Relaxed surfaces of MgCoNi (Imma)

Miller indices refer to the conventional cell with roughly a = 4.8 Å, b = 4.6 Å, c = 6.8 Å. A slab's termination, or an adsorbate's site, needn't be the most stable one. Unless it was free, the lattice is the bulk crystal's, which may come from another functional.

A (101) slab (12 Co, 12 Mg and 12 Ni atoms, net moment 26.3 μB), relaxed in r2SCAN:
36
Lattice="4.8283 0 0 0.35 8.1508 0 0 0 26.3792" pbc="T T F"
Ni 3.954 6.151 7.307
Mg 3.888 3.411 7.793
Mg 1.575 7.544 7.76
Co 0.337 5.454 9.139
Co 4.012 7.567 9.123
Ni 0.159 1.427 9.245
Co 2.542 1.432 9.162
Co 1.454 3.421 9.172
Ni 2.735 5.474 9.191
Mg 3.813 3.426 10.7
Mg 1.578 7.495 10.689
Ni 3.683 0.694 11.181
Ni 1.449 4.778 11.174
Mg 1.334 2.057 11.689
Mg 3.922 6.137 11.674
Co 3.709 2.038 13.19
Ni 0.176 4.077 13.187
Co 2.59 4.08 13.189
Co 1.47 6.113 13.19
Ni 2.763 8.149 13.192
Co 5.177 8.146 13.191
Mg 1.255 2.018 14.69
Mg 3.846 6.089 14.705
Ni 3.734 3.382 15.198
Ni 1.49 7.448 15.205
Mg 3.605 0.649 15.679
Mg 1.361 4.731 15.691
Ni 2.43 2.648 17.134
Co 1.135 0.655 17.207
Co 4.875 2.643 17.218
Co 2.602 6.772 17.24
Ni 5.032 6.752 17.188
Co 3.756 4.659 17.256
Mg 3.53 0.664 18.586
Mg 1.364 4.682 18.62
Ni 3.813 6.075 19.072

A (101) slab (6 Co, 6 Mg and 6 Ni atoms, net moment 13.2 μB), relaxed in r2SCAN with the first 8 atoms held:
18
Lattice="4.65 0 0 2.325 4.2317 0 0 0 25.8737" pbc="T T F"
Mg 1.163 0.756 10.674
Ni 5.813 3.57 11.18
Mg 3.488 2.153 11.685
Co 0 0 13.19
Co 2.325 0 13.19
Ni 1.163 2.116 13.19
Mg 3.488 2.079 14.694
Ni 1.163 0.661 15.199
Ni 3.488 2.199 7.307
Mg 1.163 0.761 7.719
Ni 3.488 0.792 9.203
Co 2.307 2.907 9.152
Co 4.668 2.907 9.152
Mg 5.813 3.47 15.671
Co 2.334 1.291 17.229
Co 4.641 1.291 17.229
Ni 3.488 3.388 17.157
Mg 5.813 3.392 18.543

A (011) slab (12 Co, 12 Mg and 12 Ni atoms, net moment 26.5 μB), relaxed in r2SCAN:
36
Lattice="4.9621 0 0 0 8.2843 0 0 0 25.8652" pbc="T T F"
Co 0 8.225 7.227
Mg 2.481 1.34 7.685
Mg 0 5.407 7.746
Co 0 1.377 9.008
Co 2.481 5.421 9.049
Ni 1.264 3.403 9.108
Ni 3.698 3.403 9.108
Ni 1.246 7.498 9.054
Ni 3.716 7.498 9.054
Mg 2.481 1.241 10.527
Mg 0 5.383 10.56
Co 0 2.605 10.997
Co 2.481 6.753 10.994
Mg 2.481 3.974 11.505
Mg 0 8.125 11.45
Ni 1.241 1.844 12.933
Ni 3.722 1.844 12.933
Co 0 3.912 12.943
Ni 1.241 5.986 12.933
Ni 3.722 5.986 12.933
Co 2.481 8.061 12.922
Mg 2.481 3.848 14.415
Mg 0 7.998 14.36
Co 2.481 1.083 14.868
Co 0 5.22 14.872
Mg 0 2.447 15.338
Mg 2.481 6.589 15.306
Ni 1.217 0.285 16.757
Ni 3.745 0.285 16.757
Ni 1.235 4.474 16.812
Ni 3.727 4.474 16.812
Co 0 6.551 16.817
Co 2.481 2.311 16.857
Mg 2.481 6.566 18.119
Mg 0 2.348 18.181
Co 2.481 3.748 18.638

A (001) slab (12 Co, 12 Mg and 12 Ni atoms, net moment 26.2 μB), relaxed in r2SCAN:
36
Lattice="4.65 0 0 0 9.9241 0 0 0 24.6042" pbc="T T F"
Co 2.341 0.006 7.268
Co 4.634 0.006 7.268
Mg 3.488 2.435 8.017
Mg 3.488 7.497 8.006
Ni 1.163 1.28 8.88
Ni 1.163 8.65 8.872
Ni 1.163 3.781 8.995
Ni 1.163 6.138 8.988
Mg 3.488 4.958 9.72
Mg 3.488 0.004 9.757
Co 2.331 2.496 10.588
Co 4.644 2.496 10.588
Co 2.335 7.428 10.567
Co 4.64 7.428 10.567
Mg 1.163 0.003 11.444
Mg 1.163 4.96 11.479
Ni 3.488 1.241 12.302
Ni 3.488 3.723 12.326
Ni 3.488 6.203 12.302
Ni 3.488 8.682 12.278
Mg 1.163 7.445 13.126
Mg 1.163 2.478 13.16
Co 2.335 4.977 14.037
Co 4.64 4.977 14.037
Co 2.331 9.909 14.016
Co 4.644 9.909 14.016
Mg 3.488 2.477 14.847
Mg 3.488 7.447 14.884
Ni 1.163 6.267 15.616
Ni 1.163 8.624 15.609
Ni 1.163 1.201 15.724
Ni 1.163 3.755 15.732
Mg 3.488 0.046 16.587
Mg 3.488 4.908 16.598
Co 2.341 2.475 17.336
Co 4.634 2.475 17.336

A (103) slab (20 Co, 20 Mg and 20 Ni atoms, net moment 44.2 μB), relaxed in r2SCAN:
60
Lattice="4.65 0 0 0 16.3892 0 0 0 24.699" pbc="T T F"
Ni 1.163 15.367 7.401
Mg 1.163 3.311 7.949
Mg 3.488 11.529 7.949
Co 2.349 0.761 8.245
Co 4.626 0.761 8.245
Ni 3.488 4.974 8.299
Co 2.335 8.971 8.261
Co 4.64 8.971 8.261
Ni 1.163 13.201 8.285
Mg 1.163 6.41 8.421
Mg 3.488 14.598 8.412
Ni 3.488 2.675 9.178
Ni 1.163 10.846 9.194
Mg 3.488 7.104 10.061
Mg 1.163 15.305 10.063
Ni 3.488 0.449 10.31
Co 0 4.507 10.258
Co 2.325 4.507 10.258
Ni 1.163 8.579 10.273
Co 2.328 12.689 10.254
Co 4.647 12.689 10.254
Mg 1.163 1.892 10.536
Mg 3.488 10.081 10.536
Ni 1.163 6.334 11.332
Ni 3.488 14.535 11.326
Mg 3.488 2.626 12.082
Mg 1.163 10.818 12.086
Ni 1.163 4.097 12.349
Co 2.327 8.197 12.345
Co 4.648 8.197 12.345
Ni 3.488 12.292 12.349
Co 2.327 16.387 12.354
Co 4.648 16.387 12.354
Mg 3.488 5.568 12.617
Mg 1.163 13.766 12.613
Ni 1.163 1.86 13.367
Ni 3.488 10.049 13.373
Mg 1.163 6.303 14.163
Mg 3.488 14.503 14.163
Co 0 3.688 14.441
Co 2.325 3.688 14.441
Ni 3.488 7.745 14.389
Co 2.328 11.895 14.445
Co 4.647 11.895 14.445
Ni 1.163 16.005 14.426
Mg 3.488 1.091 14.638
Mg 1.163 9.279 14.636
Ni 3.488 5.52 15.521
Ni 1.163 13.738 15.505
Mg 1.163 1.785 16.278
Mg 3.488 9.986 16.287
Ni 3.488 3.22 16.4
Ni 1.163 11.383 16.414
Co 2.335 15.613 16.438
Co 4.64 15.613 16.438
Co 2.349 7.433 16.454
Co 4.626 7.433 16.454
Mg 1.163 4.883 16.75
Mg 3.488 13.055 16.75
Ni 1.163 9.217 17.298

A (110) slab (16 Co, 16 Mg and 16 Ni atoms, net moment 34.4 μB), relaxed in r2SCAN:
48
Lattice="4.8283 0 0 0.0789 9.6564 0 0 0 27.8921" pbc="T T F"
Co 0.099 9.617 7.272
Ni 2.447 9.597 7.34
Mg 1.328 2.321 7.972
Mg 1.384 7.203 8.007
Co 3.723 1.186 8.807
Ni 3.799 8.285 8.825
Ni 3.746 3.595 8.943
Co 3.766 5.897 8.883
Mg 1.376 4.685 9.725
Mg 1.415 9.53 9.713
Ni 0.2 2.268 10.54
Co 2.607 2.266 10.536
Ni 0.231 7.049 10.546
Co 2.64 7.052 10.552
Mg 3.859 4.624 11.435
Mg 3.892 9.448 11.377
Ni 1.458 0.974 12.23
Co 1.512 8.204 12.234
Co 1.469 3.379 12.272
Ni 1.492 5.791 12.269
Mg 3.918 2.136 13.095
Mg 3.958 6.973 13.098
Co 0.393 9.346 13.922
Ni 2.804 9.349 13.925
Co 0.347 4.512 13.97
Ni 2.764 4.509 13.967
Mg 1.571 2.066 14.797
Mg 1.61 6.885 14.795
Co 4.02 0.823 15.62
Ni 4.076 8.067 15.623
Ni 4.031 3.228 15.662
Co 4.056 5.654 15.658
Mg 1.675 4.41 16.516
Mg 1.709 9.234 16.457
Ni 0.508 6.81 17.347
Co 2.928 6.807 17.341
Ni 0.461 1.934 17.352
Co 2.882 1.935 17.356
Mg 4.153 4.328 18.179
Mg 4.192 9.173 18.167
Ni 1.743 0.607 18.949
Co 1.802 7.961 19.009
Co 1.766 3.016 19.086
Ni 1.769 5.573 19.067
Mg 4.161 1.881 19.92
Mg 4.184 6.655 19.885
Co 0.641 4.241 20.62
Ni 3.121 4.261 20.552

A (211) slab (20 Co, 20 Mg and 20 Ni atoms, net moment 42.9 μB), relaxed in r2SCAN:
60
Lattice="8.1583 0 0 2.6037 9.299 0 0 0 24.7462" pbc="T T F"
Co 1.961 0.547 7.25
Mg 7.256 3.902 7.939
Mg 8.507 8.612 7.922
Ni 8.154 1.192 8.293
Co 3.916 1.256 8.255
Co 5.278 5.831 8.278
Ni 9.371 5.859 8.28
Ni 5.831 8.239 8.318
Mg 1.923 3.121 8.413
Ni 4.62 3.619 8.375
Mg 3.176 7.741 8.438
Co 5.966 1.807 9.143
Co 7.258 6.435 9.138
Mg 3.162 5.177 10.049
Mg 1.852 0.531 10.075
Ni 7.269 0.1 10.283
Ni 3.857 2.42 10.314
Co 7.956 2.427 10.288
Ni 8.601 4.736 10.272
Ni 5.15 7.058 10.294
Co 9.254 7.073 10.252
Mg 7.176 8.953 10.548
Mg 5.882 4.31 10.575
Co 1.774 3.032 11.347
Co 3.066 7.679 11.333
Mg 5.85 1.741 12.093
Mg 7.15 6.396 12.097
Ni 3.117 1.312 12.373
Co 3.773 3.638 12.384
Ni 7.851 3.646 12.377
Ni 4.419 5.961 12.373
Co 5.065 8.284 12.362
Ni 9.146 8.276 12.369
Mg 1.689 5.526 12.649
Mg 0.385 0.882 12.654
Co 5.772 4.243 13.413
Co 7.065 8.89 13.399
Mg 1.663 2.969 14.198
Mg 2.956 7.612 14.171
Ni 2.378 0.203 14.433
Co 6.437 0.196 14.458
Ni 7.124 2.523 14.463
Co 7.743 4.849 14.494
Ni 3.689 4.865 14.453
Ni 8.396 7.187 14.475
Mg 4.383 2.092 14.671
Mg 5.677 6.745 14.698
Co 0.269 0.816 15.604
Co 1.581 5.487 15.608
Mg 5.663 4.182 16.308
Mg 6.916 8.801 16.333
Ni 3.007 3.684 16.429
Ni 4.219 8.304 16.371
Co 2.319 1.368 16.492
Ni 6.239 1.431 16.453
Co 3.561 6.091 16.468
Ni 7.626 6.063 16.466
Mg 8.49 3.31 16.825
Mg 9.741 8.021 16.807
Co 4.274 2.076 17.496

A (013) slab (20 Co, 20 Mg and 20 Ni atoms, net moment 43.6 μB), relaxed in r2SCAN:
60
Lattice="8.1583 0 0 3.018 9.4541 0 0 0 24.5753" pbc="T T F"
Co 4.935 8.831 7.277
Mg 6.141 0.602 7.914
Mg 7.604 5.424 7.939
Co 5.497 3.455 8.217
Co 6.88 8.221 8.223
Ni 0.676 1.052 8.303
Ni 1.388 3.544 8.337
Ni 2.947 8.19 8.32
Mg 3.315 1.559 8.371
Ni 2.093 5.792 8.354
Mg 4.796 6.269 8.382
Co 7.488 2.811 9.124
Co 8.943 7.564 9.123
Mg 3.402 4.121 9.994
Mg 4.921 8.851 10.039
Co 1.329 2.201 10.236
Ni 5.358 2.187 10.194
Ni 6.102 4.567 10.2
Ni 6.868 6.922 10.229
Ni 7.638 9.284 10.223
Co 2.823 6.892 10.256
Mg 7.345 0.259 10.505
Mg 8.839 4.989 10.515
Co 3.296 1.557 11.267
Co 4.792 6.278 11.271
Mg 7.383 2.851 11.998
Mg 8.884 7.582 11.996
Ni 1.208 0.924 12.277
Co 5.285 0.933 12.285
Ni 1.953 3.283 12.288
Ni 2.697 5.642 12.299
Co 6.779 5.634 12.29
Ni 3.462 8.01 12.288
Mg 4.681 3.716 12.577
Mg 6.198 8.439 12.579
Co 7.272 0.288 13.304
Co 8.768 5.009 13.309
Mg 3.225 1.577 14.06
Mg 4.719 6.307 14.07
Co 2.577 4.366 14.339
Co 4.101 9.128 14.319
Ni 8.214 9.099 14.346
Ni 5.962 1.999 14.375
Ni 6.705 4.379 14.382
Ni 7.444 6.736 14.352
Mg 10.161 7.169 14.537
Mg 8.662 2.446 14.581
Co 4.576 3.756 15.451
Co 6.139 8.457 15.452
Mg 7.268 0.297 16.193
Ni 1.812 0.774 16.221
Ni 2.517 3.023 16.238
Mg 8.749 5.007 16.204
Ni 3.23 5.514 16.272
Ni 3.977 7.83 16.255
Co 6.567 3.112 16.359
Co 8.202 7.799 16.353
Mg 4.46 1.142 16.636
Mg 5.923 5.965 16.661
Co 10.147 7.19 17.298

A (121) slab (24 Co, 24 Mg and 24 Ni atoms, net moment 52.1 μB), relaxed in r2SCAN:
72
Lattice="8.518 0 0 -2.8459 9.2278 0 0 0 26.3956" pbc="T T F"
Ni 0.715 5.253 7.346
Mg 6.386 1.821 7.931
Mg 4.92 6.354 7.913
Co -1.299 4.628 8.246
Co 2.109 6.908 8.203
Co -2.79 9.218 8.202
Ni 4.276 0.059 8.288
Co 3.606 2.3 8.252
Mg 0.811 2.719 8.342
Ni 2.815 4.617 8.277
Mg -0.632 7.33 8.33
Ni 5.051 3.93 9.122
Ni 3.618 8.53 9.1
Mg 2.215 0.55 9.934
Mg 0.784 5.164 9.969
Co 7.912 0.976 10.141
Ni 5.767 7.873 10.124
Co 2.933 3.242 10.199
Ni 7.192 3.266 10.174
Co 6.469 5.58 10.165
Co 1.49 7.888 10.174
Mg 3.629 5.979 10.441
Mg 5.07 1.366 10.45
Ni 0.831 2.604 11.199
Ni -0.597 7.227 11.192
Mg 5.119 3.844 11.929
Mg 3.693 8.457 11.92
Ni 2.993 1.935 12.223
Co 7.253 1.932 12.171
Co 2.288 4.241 12.198
Ni 1.564 6.562 12.203
Co 5.823 6.562 12.153
Co 0.861 8.859 12.206
Mg 0.874 0.049 12.435
Mg -0.551 4.664 12.449
Ni 5.162 1.281 13.204
Ni 3.73 5.905 13.192
Mg 0.925 2.522 13.946
Mg -0.499 7.137 13.96
Co 3.069 0.624 14.243
Ni 7.328 0.625 14.193
Co 6.604 2.946 14.198
Co 1.64 5.255 14.224
Ni 5.899 5.251 14.173
Co 5.185 7.555 14.19
Mg 3.773 3.342 14.467
Mg 2.353 7.957 14.476
Ni -0.456 4.582 15.196
Ni -1.875 9.187 15.204
Mg 3.822 5.82 15.945
Mg 5.264 1.208 15.954
Co 2.424 1.606 16.23
Ni 1.701 3.92 16.221
Co 5.96 3.945 16.197
Co 4.557 8.527 16.222
Co 0.98 6.21 16.254
Ni 0.279 8.541 16.272
Mg -0.409 2.022 16.426
Mg -1.841 6.636 16.462
Ni 3.841 3.256 17.274
Ni 2.428 7.884 17.296
Co 1.673 2.558 18.149
Ni 6.078 2.569 18.119
Mg -0.437 4.467 18.054
Co 5.287 4.886 18.143
Ni 4.617 7.127 18.108
Mg -1.84 9.084 18.066
Co 6.783 0.279 18.193
Co 0.319 7.196 18.194
Mg 3.973 0.833 18.483
Mg 2.507 5.365 18.464
Ni -0.34 1.933 19.05

A (112) slab (20 Co, 20 Mg and 20 Ni atoms, net moment 43.5 μB), relaxed in r2SCAN:
60
Lattice="8.1583 0 0 2.8109 8.0409 0 0 0 26.3776" pbc="T T F"
Co 8.134 0.039 7.251
Ni 6.798 8.032 7.318
Mg 8.801 6.493 8.344
Mg 6 1.51 8.359
Mg 3.186 2.411 8.372
Co 7.419 4.008 8.426
Mg 3.475 5.528 8.374
Co 4.761 7.981 8.382
Ni 8.682 1.973 8.51
Ni 6.149 6.016 8.481
Ni 5.368 3.958 9.521
Co 9.405 4.001 9.511
Co 6.801 7.999 9.596
Ni 10.796 7.97 9.552
Co 3.284 3.953 10.723
Mg 1.871 1.428 10.797
Ni 4.603 1.945 10.79
Mg 7.319 2.449 10.79
Mg 7.395 5.465 10.797
Ni 10.104 5.954 10.769
Mg 4.681 6.477 10.8
Co 8.765 7.973 10.819
Co 5.268 3.936 11.964
Ni 9.365 3.922 11.969
Co 10.753 7.941 11.987
Ni 6.684 7.961 12.004
Mg 5.877 1.394 13.198
Ni 8.602 1.897 13.189
Mg 3.169 2.401 13.179
Co 7.269 3.908 13.172
Mg 3.201 5.408 13.166
Ni 5.928 5.918 13.189
Mg 8.655 6.428 13.212
Co 4.588 7.927 13.205
Ni 5.173 3.874 14.373
Co 9.262 3.894 14.391
Co 6.589 7.9 14.413
Ni 10.65 7.913 14.409
Mg 1.727 1.345 15.588
Ni 4.443 1.849 15.588
Mg 7.174 2.367 15.581
Co 3.091 3.862 15.559
Mg 7.176 5.359 15.578
Ni 9.911 5.882 15.609
Mg 4.462 6.37 15.58
Co 8.573 7.883 15.654
Co 5.056 3.836 16.782
Ni 9.219 3.866 16.826
Co 10.61 7.834 16.867
Ni 6.489 7.878 16.856
Ni 8.522 1.821 17.868
Ni 5.708 5.819 17.897
Mg 5.86 1.384 18.005
Mg 3.046 2.284 18.018
Co 7.095 3.855 17.996
Mg 3.056 5.342 18.034
Mg 8.382 6.308 18.004
Co 4.438 7.827 17.952
Ni 5.059 3.803 19.059
Co 9.07 3.755 19.126

A (301) slab (28 Co, 28 Mg and 28 Ni atoms, net moment 60.9 μB), relaxed in r2SCAN:
84
Lattice="9.3 0 0 2.325 10.5792 0 0 0 25.5752" pbc="T T F"
Ni 3.498 5.871 7.341
Mg 3.493 1.416 7.507
Mg 8.166 1.368 7.51
Co 2.307 3.918 7.971
Co 4.647 3.927 8.019
Co 7.021 3.879 7.952
Co 9.296 3.82 8.118
Ni 5.794 9.181 8.074
Ni 10.483 9.169 8.082
Mg 5.833 6.398 8.524
Mg 10.434 6.368 8.531
Ni 1.189 1.997 8.848
Ni 5.836 2.038 8.82
Mg 3.485 8.109 8.936
Mg 8.137 8.154 8.979
Co 4.67 0.018 9.522
Co 6.97 0.004 9.535
Ni 8.111 5.305 9.526
Co 2.321 0 9.551
Ni 3.478 5.297 9.59
Co 2.343 10.572 9.551
Mg 3.494 2.5 10.216
Mg 8.141 2.483 10.235
Ni 5.816 8.621 10.376
Ni 10.463 8.609 10.379
Mg 1.165 4.184 10.618
Mg 5.814 4.19 10.59
Ni 1.17 1.352 11.202
Ni 5.816 1.368 11.183
Co 2.323 6.666 11.193
Co 4.65 6.666 11.187
Co 6.977 6.676 11.168
Co 9.291 6.669 11.159
Mg 3.488 9.149 11.776
Mg 8.139 9.169 11.781
Ni 3.487 4.712 11.991
Ni 8.133 4.717 11.966
Mg 3.489 0.245 12.175
Mg 8.143 0.24 12.178
Co 2.328 2.743 12.793
Co 4.65 2.751 12.788
Co 6.972 2.758 12.782
Co 9.3 2.751 12.788
Ni 5.813 8.04 12.788
Ni 10.463 8.04 12.788
Mg 1.157 5.261 13.397
Mg 5.811 5.257 13.4
Ni 1.167 0.784 13.609
Ni 5.813 0.79 13.585
Mg 3.486 6.911 13.794
Mg 8.137 6.932 13.799
Ni 3.484 4.133 14.393
Ni 8.13 4.149 14.373
Co 2.334 9.412 14.417
Co 4.648 9.404 14.408
Co 6.975 9.415 14.388
Co 9.302 9.415 14.382
Mg 3.486 1.312 14.985
Mg 8.135 1.317 14.958
Ni 5.809 7.46 15.199
Ni 10.462 7.471 15.196
Mg 1.159 3.018 15.34
Mg 5.806 3.001 15.359
Ni 1.189 0.197 16.049
Ni 5.822 0.204 15.985
Co 2.33 5.498 16.04
Co 6.98 5.501 16.025
Co 9.282 5.508 16.024
Co 4.63 5.483 16.053
Mg 3.488 7.927 16.597
Mg 8.14 7.972 16.639
Ni 8.111 3.504 16.727
Ni 3.464 3.464 16.755
Mg 10.491 9.713 17.045
Mg 5.792 9.683 17.052
Co 9.304 1.682 17.458
Ni 5.831 6.899 17.502
Ni 10.442 6.912 17.493
Co 2.279 1.623 17.623
Co 4.653 1.574 17.557
Co 6.993 1.583 17.605
Mg 1.134 4.134 18.065
Mg 5.807 4.085 18.068
Ni 8.127 10.21 18.234

A (010) slab (20 Co, 20 Mg and 20 Ni atoms, net moment 44.3 μB), relaxed in r2SCAN:
60
Lattice="8.4634 0 0 2.6449 8.0395 0 0 0 25.9451" pbc="T T F"
Co 0.091 0.097 7.219
Co 6.786 7.943 7.219
Mg 6.337 1.543 8.25
Mg 9.003 6.497 8.25
Mg 3.352 2.449 8.287
Mg 3.525 5.591 8.287
Ni 2.116 0 8.386
Ni 9.079 2.041 8.454
Ni 7.67 4.02 8.477
Ni 6.261 5.999 8.454
Co 5.561 4.012 9.436
Co 9.779 4.028 9.436
Co 4.255 0.013 9.48
Co 11.085 8.026 9.48
Ni 4.891 2.021 10.617
Ni 3.438 4.02 10.582
Ni 1.985 6.018 10.617
Ni 6.348 0 10.654
Mg 2.067 1.499 10.67
Mg 7.683 2.504 10.667
Mg 7.657 5.535 10.667
Mg 4.809 6.54 10.67
Co 4.235 0.008 11.799
Co 1.326 4.016 11.795
Co 5.55 4.024 11.795
Co 2.642 8.031 11.799
Ni 2.116 0 12.983
Mg 6.3 1.497 12.985
Ni 0.661 2.01 12.973
Mg 3.486 2.523 12.961
Ni 7.67 4.02 12.962
Mg 3.391 5.517 12.961
Ni 6.215 6.03 12.973
Mg 9.04 6.543 12.985
Co 8.459 0.004 14.15
Co 1.326 4.028 14.146
Co 5.551 4.012 14.146
Co 6.881 8.035 14.15
Mg 2.103 1.515 15.278
Ni 4.894 1.999 15.328
Mg 7.718 2.521 15.275
Ni 3.438 4.02 15.291
Mg 7.621 5.519 15.275
Ni 10.446 6.041 15.328
Mg 4.774 6.524 15.278
Ni 6.348 0 15.363
Co 4.225 0.008 16.509
Co 1.345 4.033 16.465
Co 5.531 4.007 16.465
Co 2.651 8.032 16.509
Ni 2.116 0 17.468
Ni 0.707 1.979 17.491
Ni 6.17 6.06 17.491
Ni 7.67 4.02 17.559
Mg 6.434 1.571 17.658
Mg 3.449 2.477 17.695
Mg 3.428 5.562 17.695
Mg 8.906 6.468 17.658
Co 9.695 3.923 18.726
Co 5.645 4.116 18.726

A (100) slab (10 Co, 10 Mg and 10 Ni atoms, net moment 21.9 μB), relaxed in r2SCAN with the first 12 atoms held:
30
Lattice="4.65 0 0 0 6.8561 0 0 0 25.4846" pbc="T T F"
Mg 3.488 0.862 10.882
Co 0 3.428 10.882
Co 2.325 3.428 10.882
Mg 1.163 5.994 10.882
Ni 1.163 1.714 12.122
Ni 3.488 5.142 12.122
Co 0 0 13.363
Co 2.325 0 13.363
Mg 3.488 2.566 13.363
Mg 1.163 4.29 13.363
Ni 1.163 1.714 14.603
Ni 3.488 5.142 14.603
Ni 1.163 1.771 7.323
Ni 3.488 5.085 7.323
Co 0 0 8.377
Co 2.325 0 8.377
Mg 3.488 2.533 8.367
Mg 1.163 4.323 8.367
Ni 1.163 1.721 9.648
Ni 3.488 5.135 9.648
Mg 3.488 0.853 15.796
Co 0 3.428 15.848
Co 2.325 3.428 15.848
Mg 1.163 6.003 15.796
Ni 1.163 1.691 17.107
Ni 3.488 5.165 17.107
Mg 3.488 2.484 18.199
Mg 1.163 4.372 18.199
Co 0 0 18.292
Co 2.325 0 18.292
